Relaxed surfaces of La2ZrO5 (Pnma)

Miller indices refer to the conventional cell with roughly a = 7.8 Å, b = 3.9 Å, c = 16.6 Å. A slab's termination, or an adsorbate's site, needn't be the most stable one. Unless it was free, the lattice is the bulk crystal's, which may come from another functional.

A (101) slab (16 La, 40 O and 8 Zr atoms), relaxed in r2SCAN:
64
Lattice="3.9068 0 0 0 18.2589 0 0 0 28.9569" pbc="T T F"
O 2.93 5.546 7.305
Zr 0.977 5.918 7.828
O 0.977 7.839 7.954
La 2.93 9.448 8.144
O 0.977 10.705 8.172
O 2.93 12.858 8.546
O 0.977 17.166 8.976
Zr 0.977 12.615 9.103
O 2.93 2.284 9.317
O 0.977 5.482 9.729
La 2.93 16.023 9.667
La 0.977 1.045 9.792
O 0.977 14.469 9.991
O 2.93 8.879 10.346
La 2.93 4.095 10.74
O 0.977 11.817 10.935
La 0.977 7.527 11.244
O 2.93 18.087 11.224
O 0.977 2.935 11.396
La 2.93 10.699 11.934
O 2.93 6.386 11.974
O 2.93 15.442 12.023
La 0.977 14.103 12.405
O 0.977 9.411 12.82
O 2.93 12.689 13.034
Zr 2.93 17.26 13.068
La 0.977 2.331 13.614
O 2.93 4.043 13.573
O 0.977 16.802 13.573
O 2.93 0.914 13.981
O 0.977 6.667 14.007
Zr 2.93 5.997 14.055
Zr 0.977 8.96 14.902
O 2.93 8.29 14.95
O 0.977 14.043 14.976
La 2.93 12.626 15.343
O 0.977 10.914 15.384
O 2.93 16.414 15.384
O 0.977 2.268 15.923
Zr 0.977 15.956 15.888
O 2.93 5.546 16.137
La 2.93 0.854 16.552
O 0.977 17.774 16.933
La 0.977 4.258 17.023
O 0.977 8.571 16.983
O 2.93 12.022 17.561
La 2.93 7.43 17.713
O 0.977 15.129 17.732
O 2.93 3.14 18.022
La 0.977 10.862 18.217
O 0.977 6.078 18.611
O 2.93 0.488 18.966
O 2.93 9.475 19.228
La 2.93 13.911 19.165
La 0.977 17.193 19.29
O 0.977 12.672 19.64
Zr 2.93 2.341 19.853
O 2.93 16.049 19.981
O 0.977 2.099 20.411
O 2.93 4.251 20.785
La 0.977 5.509 20.813
O 2.93 7.118 21.003
Zr 2.93 9.038 21.129
O 0.977 9.411 21.652

A (100) slab (16 La, 40 O and 8 Zr atoms), relaxed in r2SCAN:
64
Lattice="3.9068 0 0 0 16.5256 0 0 0 29.819" pbc="T T F"
O 2.93 15.344 7.655
O 2.93 10.87 8
O 2.93 2.63 8.065
La 0.977 3.917 8.199
O 2.93 8.08 8.348
La 0.977 9.46 8.261
Zr 0.977 15.274 8.281
O 2.93 5.288 9.068
O 0.977 13.689 9.363
La 2.93 12.21 9.773
O 0.977 16.509 9.781
Zr 2.93 7.02 10.067
La 2.93 1.538 10.224
O 0.977 2.898 10.214
O 0.977 7.684 10.334
O 0.977 10.72 10.323
O 2.93 8.819 11.755
O 2.93 13.63 11.776
O 2.93 5.777 11.864
Zr 0.977 9.39 11.993
La 0.977 15.114 11.981
La 0.977 4.348 12.064
O 2.93 0.001 12.184
O 2.93 2.741 12.62
O 0.977 10.992 13.276
O 0.977 8.241 13.747
La 2.93 12.453 13.779
Zr 2.93 1.188 13.944
O 0.977 5.345 14.129
La 2.93 6.856 14.078
O 0.977 0.542 14.168
O 0.977 14.016 14.214
O 2.93 2.509 15.605
La 0.977 9.669 15.741
O 2.93 11.181 15.69
O 2.93 15.984 15.651
Zr 0.977 15.338 15.875
La 0.977 4.073 16.04
O 2.93 8.284 16.072
O 2.93 5.533 16.543
O 0.977 13.785 17.199
O 0.977 -0.001 17.635
La 2.93 1.412 17.838
Zr 2.93 7.136 17.826
La 2.93 12.178 17.755
O 0.977 2.896 18.043
O 0.977 10.749 17.955
O 0.977 7.707 18.064
O 2.93 5.805 19.496
O 2.93 8.842 19.485
O 2.93 13.628 19.605
La 0.977 14.987 19.595
Zr 0.977 9.505 19.752
O 2.93 0.016 20.038
La 0.977 4.315 20.046
O 2.93 2.837 20.456
O 0.977 11.238 20.751
Zr 2.93 1.252 21.538
O 0.977 8.446 21.471
La 2.93 7.066 21.558
La 2.93 12.609 21.62
O 0.977 5.655 21.819
O 0.977 13.895 21.754
O 0.977 1.182 22.164

A (216) slab (48 La, 120 O and 24 Zr atoms), relaxed in r2SCAN:
192
Lattice="11.0156 0 0 5.6113 23.369 0 0 0 26.387" pbc="T T F"
O 11.246 17.865 7.6
O 11.209 21.406 7.686
O 11.888 9.763 7.944
O 11.489 13.432 7.976
O 5.669 1.833 8.078
O 9.702 1.864 8.137
O 4.213 13.696 8.158
La 10.874 15.702 8.24
O 4.352 17.508 8.247
La 11.086 3.684 8.336
O 9.905 5.698 8.346
O 6.423 6.311 8.276
La 11.357 7.47 8.422
O 4.549 9.55 8.406
O 7.388 9.511 8.403
La 5.63 11.768 8.427
O 7.054 13.689 8.37
La 5.586 15.591 8.353
O 15.5 21.341 8.416
O 1.564 1.911 8.525
La 5.444 4.183 8.451
Zr 11.27 11.533 8.53
La 5.801 19.422 8.515
Zr 11.16 19.566 8.512
O 7.444 21.331 8.462
La 5.772 23.272 8.535
Zr 11.162 23.262 8.491
O 1.879 5.518 8.777
O 7.24 17.446 8.845
Zr 5.928 8.159 8.856
O 9.659 11.44 9.689
O 9.633 19.411 9.793
O 9.728 23.125 9.821
O 12.543 23.186 9.843
La 8.295 1.885 9.926
La 13.78 13.702 9.91
O 12.39 15.689 9.866
O 12.545 19.497 9.902
O 6.987 3.906 9.999
O 9.721 8.111 9.991
O 9.362 15.887 10.001
O 12.458 11.67 10.053
La 8.429 5.871 10.161
O 4.431 7.357 10.173
La 2.959 9.692 10.21
Zr 8.415 9.779 10.185
La 14.059 17.496 10.219
Zr 8.342 21.422 10.22
O 4.011 4.19 10.259
O 4.2 11.816 10.261
La 8.261 13.528 10.256
La 14.217 21.335 10.348
O 9.737 0.085 10.423
La 2.787 1.872 10.395
O 12.64 7.696 10.364
O 10.144 3.589 10.543
Zr 2.86 5.993 10.463
O 7.055 11.389 10.465
Zr 8.386 17.734 10.45
O 15.547 19.314 10.46
O 4.546 15.549 10.568
O 6.939 8.282 10.69
O 7.167 22.979 10.707
O 7.228 19.746 10.839
O 6.906 17.291 11.835
O 1.65 5.338 11.978
O 6.591 13.989 11.973
O 9.543 21.361 12.015
O 6.843 5.908 12.113
O 9.28 9.91 12.09
O 9.656 13.621 12.103
La 11.071 15.612 12.137
O 9.671 17.615 12.132
La 11.145 23.221 12.079
O 4.284 1.83 12.176
O 1.218 2.312 12.192
O 9.812 5.796 12.204
Zr 5.621 7.596 12.196
La 10.973 7.91 12.188
O 4.535 9.433 12.185
La 5.469 11.74 12.199
La 11.028 11.721 12.182
Zr 5.73 19.316 12.213
La 5.634 3.82 12.27
Zr 11.062 4.082 12.31
O 12.416 9.84 12.262
O 12.677 17.438 12.252
La 11.192 19.435 12.27
O 12.621 21.397 12.298
La 10.96 0.194 12.39
O 7.35 1.754 12.405
O 12.684 13.66 12.402
Zr 5.623 15.751 12.4
O 15.792 21.114 12.505
O 4.054 6.331 12.602
O 4.438 17.777 12.754
O 4.013 15.328 13.633
O 9.802 3.405 13.785
O 3.675 11.991 13.882
O 6.506 7.982 13.982
La 2.895 9.542 13.997
Zr 13.844 17.353 13.987
O 6.783 19.444 13.985
Zr 2.794 5.654 14.077
La 8.222 5.916 14.117
O 6.845 11.708 14.089
La 8.275 13.669 14.117
O 6.79 15.666 14.135
O 7.051 23.265 14.125
O 9.32 0.303 14.202
La 2.883 1.825 14.199
Zr 8.235 2.14 14.191
O 4.043 3.939 14.183
O 12.638 7.424 14.195
O 9.572 7.905 14.211
Zr 13.737 13.788 14.174
La 8.396 17.493 14.25
La 8.439 21.383 14.205
La 13.998 21.365 14.188
O 7.012 3.827 14.274
La 8.322 9.884 14.308
O 9.796 15.49 14.255
O 9.811 19.483 14.284
O 10.187 23.195 14.297
O 1.19 4.398 14.409
O 9.924 11.744 14.372
O 12.876 19.116 14.414
O 12.561 15.813 14.552
O 12.239 13.358 15.548
O 6.917 1.454 15.697
O 12.3 10.126 15.68
O 3.712 6.147 15.844
O 14.921 17.556 15.819
Zr 10.996 3.742 15.924
O 3.92 13.791 15.927
Zr 11.081 15.37 15.937
O 12.412 21.715 15.922
O 1.216 2.039 16.023
La 11.069 7.864 15.992
O 4.118 9.65 15.964
La 5.25 11.769 16.039
O 9.845 5.545 16.128
La 11.206 19.577 16.131
O 15.267 21.289 16.126
La 10.897 0.044 16.177
O 9.425 2.379 16.214
La 5.426 3.865 16.226
Zr 11.125 11.683 16.168
La 5.408 15.608 16.168
Zr 11.052 23.326 16.202
O 7.009 21.434 16.334
O 4.135 1.624 16.396
O 6.869 5.829 16.388
O 10.105 17.217 16.386
La 5.561 7.85 16.461
O 6.924 9.919 16.544
O 6.922 13.608 16.485
O 7.077 17.416 16.521
La 5.687 19.403 16.477
O 9.739 9.98 16.566
O 9.834 13.694 16.594
O 9.808 21.665 16.698
Zr 7.928 1.577 17.531
O 12.227 15.658 17.542
O 11.976 4.218 17.61
La 8.412 5.552 17.936
O 12.291 7.825 17.862
La 2.68 9.833 17.852
Zr 8.305 9.843 17.896
O 12.023 11.774 17.925
Zr 8.307 13.538 17.875
La 13.666 13.683 17.872
Zr 8.197 21.572 17.857
O 6.468 0.224 17.984
O 9.307 0.186 17.981
La 2.499 2.265 17.965
O 3.951 4.038 18.041
O 3.967 11.764 17.971
La 13.881 17.513 18.034
O 12.413 19.416 18.017
La 13.837 21.337 17.96
O 7.433 3.425 18.111
La 2.769 6.052 18.051
O 4.099 15.597 18.14
La 8.593 17.403 18.147
O 15.254 19.409 18.229
O 4.154 7.871 18.25
O 8.187 7.903 18.309
O 7.978 19.673 18.411
O 7.579 23.342 18.443
O 8.258 11.698 18.701
O 8.221 15.24 18.787

A (013) slab (32 La, 80 O and 16 Zr atoms), relaxed in r2SCAN with the first 60 atoms held:
128
Lattice="7.7648 0 0 0 20.2599 0 0 0 27.4235" pbc="T T F"
O 2.237 6.174 11.312
O 5.035 9.584 11.335
O 1.646 16.304 11.312
O 6.612 19.714 11.335
O 0.837 2.908 11.39
O 3.045 13.037 11.39
O 7.09 6.388 11.464
O 4.558 16.518 11.464
Zr 4.842 0.393 12.001
Zr 6.805 10.523 12.001
La 0.9 0.557 12.117
La 2.856 3.845 12.054
La 4.783 7.313 12.12
La 2.982 10.686 12.117
La 1.027 13.975 12.054
La 6.864 17.443 12.12
La 6.738 4.025 12.182
Zr 0.96 7.477 12.236
La 4.909 14.155 12.182
Zr 2.923 17.607 12.236
O 3.207 1.481 12.773
O 4.72 4.962 12.847
O 0.675 11.611 12.773
O 6.928 15.092 12.847
O 6.119 1.695 12.925
O 2.73 8.416 12.902
O 5.528 11.825 12.925
O 1.153 18.546 12.902
O 7.033 8.879 13.23
O 4.614 19.009 13.23
O 0.732 6.861 14.193
O 3.151 16.991 14.193
O 2.237 3.914 14.499
O 5.035 7.324 14.522
O 1.646 14.044 14.499
O 6.612 17.454 14.522
O 0.837 0.647 14.576
O 3.045 10.777 14.576
O 7.09 4.128 14.65
O 4.558 14.258 14.65
La 2.856 1.585 15.241
Zr 6.805 8.263 15.188
La 1.027 11.715 15.241
Zr 4.842 18.393 15.188
La 4.783 5.053 15.306
La 2.982 8.426 15.304
La 6.864 15.183 15.306
La 0.9 18.556 15.304
La 6.738 1.765 15.369
Zr 0.96 5.217 15.422
La 4.909 11.895 15.369
Zr 2.923 15.347 15.422
O 4.72 2.702 16.034
O 0.675 9.351 15.96
O 6.928 12.832 16.034
O 3.207 19.481 15.96
O 2.73 6.156 16.088
O 5.528 9.565 16.112
O 1.153 16.286 16.088
O 6.119 19.695 16.112
O 3.171 1.444 8.017
O 0.712 11.574 8.017
O 6.519 1.697 8.074
O 5.128 11.827 8.074
O 0.831 5.091 8.297
O 3.051 15.221 8.297
O 2.331 8.425 8.363
O 1.552 18.555 8.363
O 7.057 8.641 8.562
O 4.59 18.771 8.562
Zr 4.802 2.498 8.846
Zr 6.845 12.628 8.846
La 0.845 2.8 8.912
La 3.038 12.93 8.912
La 2.748 6.156 8.973
La 4.797 9.562 8.958
Zr 0.981 9.759 9.002
La 1.134 16.286 8.973
La 6.85 19.692 8.958
Zr 2.902 19.889 9.002
La 6.825 6.299 9.108
La 4.822 16.429 9.108
O 3.262 3.826 9.566
O 4.74 7.155 9.631
O 0.621 13.956 9.566
O 6.907 17.285 9.631
O 1.071 0.593 9.732
O 6.148 3.93 9.734
O 2.811 10.723 9.732
O 5.5 14.06 9.734
O 4.708 1.04 10.117
O 6.939 11.17 10.117
O 0.771 9.172 11.044
O 3.111 19.302 11.044
O 6.994 6.568 16.379
O 4.653 16.698 16.379
O 0.825 4.569 17.307
O 3.057 14.699 17.307
O 2.265 1.679 17.69
O 4.954 5.017 17.691
O 1.617 11.809 17.69
O 6.693 15.147 17.691
O 3.025 8.585 17.792
O 0.858 18.715 17.792
O 7.144 1.784 17.857
O 4.503 11.914 17.857
La 0.94 9.441 18.316
La 2.942 19.571 18.316
Zr 6.784 5.981 18.422
Zr 4.863 16.11 18.422
La 4.727 2.81 18.511
La 2.968 6.178 18.466
La 5.017 9.583 18.45
La 6.92 12.94 18.511
La 0.915 16.307 18.466
La 6.63 19.713 18.45
Zr 0.92 3.112 18.577
Zr 2.963 13.242 18.577
O 0.707 7.099 18.862
O 3.175 17.229 18.862
O 4.714 0.519 19.127
O 5.434 7.314 19.061
O 6.934 10.649 19.127
O 6.213 17.444 19.061
O 2.637 3.913 19.349
O 1.245 14.043 19.349
O 7.053 4.166 19.407
O 4.594 14.296 19.407
